Relaxed crystal structures

AuI (Pmma), no spin, relaxed in r2SCAN+rVV10:
{"group": "Pmma", "cell": {"a": 5.621, "b": 4.088, "c": 7.085}, "sites": [["Au", "2a", 0, 0, 0], ["I", "2e", 0.25, 0, 0.3098]]}

CsRbTe (Pnma), relaxed in r2SCAN+rVV10:
{"group": "Pnma", "cell": {"a": 9.156, "b": 5.751, "c": 10.849}, "sites": [["Cs", "4c", 0.0221, 0.25, 0.8109], ["Rb", "4c", 0.1553, 0.25, 0.4239], ["Te", "4c", 0.2595, 0.25, 0.1062]]}

CsRbTe (F-43m), relaxed in r2SCAN:
{"group": "F-43m", "cell": {"a": 8.777}, "sites": [["Te", "4a", 0, 0, 0], ["Cs", "4c", 0.25, 0.25, 0.25], ["Rb", "4d", 0.75, 0.75, 0.75]]}

FrCsTe (Pnma), relaxed in r2SCAN+rVV10:
{"group": "Pnma", "cell": {"a": 8.378, "b": 6.201, "c": 11.372}, "sites": [["Fr", "4c", 0.0189, 0.25, 0.7892], ["Cs", "4c", 0.1989, 0.25, 0.4213], ["Te", "4c", 0.2382, 0.25, 0.0954]]}

FrCsTe (P-62m), relaxed in r2SCAN+rVV10:
{"group": "P-62m", "cell": {"a": 9.745, "c": 5.722}, "sites": [["Fr", "3g", 0.5834, 0, 0.5], ["Cs", "3f", 0.2539, 0, 0], ["Te", "2c", "1/3", "2/3", 0], ["Te", "1b", 0, 0, 0.5]]}

FrCsTe (P-62m), relaxed in r2SCAN+rVV10:
{"group": "P-62m", "cell": {"a": 9.861, "c": 5.666}, "sites": [["Cs", "3g", 0.5859, 0, 0.5], ["Fr", "3f", 0.2555, 0, 0], ["Te", "2c", "1/3", "2/3", 0], ["Te", "1b", 0, 0, 0.5]]}

CsRbTe (P-62m), relaxed in r2SCAN+rVV10:
{"group": "P-62m", "cell": {"a": 9.423, "c": 5.591}, "sites": [["Cs", "3g", 0.578, 0, 0.5], ["Rb", "3f", 0.2538, 0, 0], ["Te", "2c", "1/3", "2/3", 0], ["Te", "1b", 0, 0, 0.5]]}

FrCsTe (F-43m), relaxed in r2SCAN+rVV10:
{"group": "F-43m", "cell": {"a": 8.933}, "sites": [["Te", "4a", 0, 0, 0], ["Cs", "4c", 0.25, 0.25, 0.25], ["Fr", "4d", 0.75, 0.75, 0.75]]}
